Relaxed structures: P63/mmc Mg(0001) on Pm-3m PrMg(110)

10 cells of Mg(0001) on 4 of PrMg(110), with [1-100] along [1-10]; the film is strained by +1.6% and −0.4% in the plane and −0.1% along its normal. The learned potential PET-MAD placed the film on the substrate, for up to three pairs of terminations. DFT then relaxed up to 6 Å on each side of the interface, with the rest of the substrate held and the rest of the film rigid, and the same atoms of each slab alone.

The interface (Mg70Pr20), relaxed in r2SCAN+rVV10:
90
Lattice="0 5.5288 0 -15.6378 0 0 0 0 38.4" pbc="T T F"
Mg -13.684 2.757 7.14
Mg -9.775 2.757 7.14
Mg -5.866 2.757 7.14
Mg -1.956 2.757 7.14
Pr -11.729 5.521 7.122
Pr -7.82 5.521 7.122
Pr -3.91 5.521 7.122
Pr -0.001 5.521 7.122
Mg -13.68 0.003 9.838
Mg -9.771 0.003 9.838
Mg -5.861 0.003 9.838
Mg -1.952 0.003 9.838
Pr -11.729 2.767 9.867
Pr -7.82 2.767 9.867
Pr -3.91 2.767 9.867
Pr -0.001 2.767 9.867
Pr -11.728 0 12.669
Pr -7.819 0 12.669
Pr -3.909 0 12.669
Pr 0 0 12.669
Mg -13.683 2.764 12.669
Mg -9.774 2.764 12.669
Mg -5.864 2.764 12.669
Mg -1.955 2.764 12.669
Pr -7.819 2.722 15.447
Mg -13.678 5.473 15.391
Mg -9.777 5.48 15.375
Mg -5.86 5.48 15.375
Mg -1.96 5.473 15.389
Pr -11.729 2.72 15.463
Pr -3.909 2.721 15.465
Pr -0.001 2.717 15.471
Pr -11.709 5.413 18.107
Pr -3.926 5.412 18.105
Pr -0.002 5.368 18.094
Pr -7.818 5.454 18.07
Mg -13.665 2.611 18.331
Mg -1.973 2.611 18.332
Mg -9.746 2.652 18.306
Mg -5.89 2.652 18.306
Mg -9.472 0.869 20.923
Mg -6.169 0.87 20.924
Mg -7.821 3.566 20.878
Mg -12.604 1.17 21.038
Mg -3.038 1.171 21.039
Mg -0.002 1.395 21.007
Mg -10.992 3.747 20.976
Mg -4.649 3.748 20.977
Mg -14.084 4.1 20.951
Mg -1.558 4.101 20.951
Mg -7.821 1.914 23.522
Mg -0.002 4.868 23.54
Mg -10.924 1.975 23.565
Mg -4.717 1.976 23.565
Mg -14.066 2.088 23.577
Mg -1.575 2.088 23.577
Mg -9.366 4.689 23.564
Mg -6.276 4.69 23.564
Mg -12.489 4.793 23.57
Mg -3.153 4.793 23.57
Mg -12.513 1.05 26.128
Mg -9.385 1.05 26.128
Mg -6.258 1.05 26.128
Mg -3.13 1.05 26.128
Mg -0.002 1.05 26.128
Mg -14.076 3.814 26.128
Mg -10.949 3.814 26.128
Mg -7.821 3.814 26.128
Mg -4.694 3.814 26.128
Mg -1.566 3.814 26.128
Mg -14.075 1.996 28.719
Mg -10.948 1.996 28.719
Mg -7.82 1.996 28.719
Mg -4.692 1.996 28.719
Mg -1.565 1.996 28.719
Mg -12.511 4.761 28.719
Mg -9.384 4.761 28.719
Mg -6.256 4.761 28.719
Mg -3.129 4.761 28.719
Mg -0.001 4.761 28.719
Mg -12.512 1.051 31.328
Mg -9.385 1.051 31.328
Mg -6.257 1.051 31.328
Mg -3.13 1.051 31.328
Mg -0.002 1.051 31.328
Mg -14.076 3.815 31.328
Mg -10.948 3.815 31.328
Mg -7.821 3.815 31.328
Mg -4.693 3.815 31.328
Mg -1.566 3.815 31.328

The strained slab of P63/mmc Mg(0001) alone (Mg50), relaxed in r2SCAN+rVV10:
50
Lattice="0 5.5288 0 -15.6378 0 0 0 0 24" pbc="T T F"
Mg -12.514 0.849 6.804
Mg -6.261 0.848 6.804
Mg -3.131 0.85 6.807
Mg -9.386 0.85 6.806
Mg -0.003 0.852 6.804
Mg -14.076 3.613 6.806
Mg -10.95 3.615 6.803
Mg -7.823 3.612 6.804
Mg -4.694 3.612 6.803
Mg -1.567 3.614 6.807
Mg -14.076 1.801 9.414
Mg -10.949 1.802 9.411
Mg -7.822 1.799 9.415
Mg -4.695 1.799 9.411
Mg -1.566 1.8 9.414
Mg -12.514 4.568 9.414
Mg -9.384 4.566 9.412
Mg -6.258 4.564 9.412
Mg -3.132 4.562 9.414
Mg -0.003 4.566 9.411
Mg -12.515 0.845 11.997
Mg -9.388 0.845 11.997
Mg -6.26 0.845 11.997
Mg -3.132 0.845 11.997
Mg -0.005 0.845 11.997
Mg -14.079 3.61 11.997
Mg -10.951 3.61 11.997
Mg -7.824 3.61 11.997
Mg -4.696 3.61 11.997
Mg -1.569 3.61 11.997
Mg -14.078 1.791 14.588
Mg -10.95 1.791 14.588
Mg -7.823 1.791 14.588
Mg -4.695 1.791 14.588
Mg -1.567 1.791 14.588
Mg -12.514 4.556 14.588
Mg -9.386 4.556 14.588
Mg -6.259 4.556 14.588
Mg -3.131 4.556 14.588
Mg -0.004 4.556 14.588
Mg -12.515 0.846 17.197
Mg -9.387 0.846 17.197
Mg -6.26 0.846 17.197
Mg -3.132 0.846 17.197
Mg -0.005 0.846 17.197
Mg -14.079 3.61 17.197
Mg -10.951 3.61 17.197
Mg -7.824 3.61 17.197
Mg -4.696 3.61 17.197
Mg -1.568 3.61 17.197
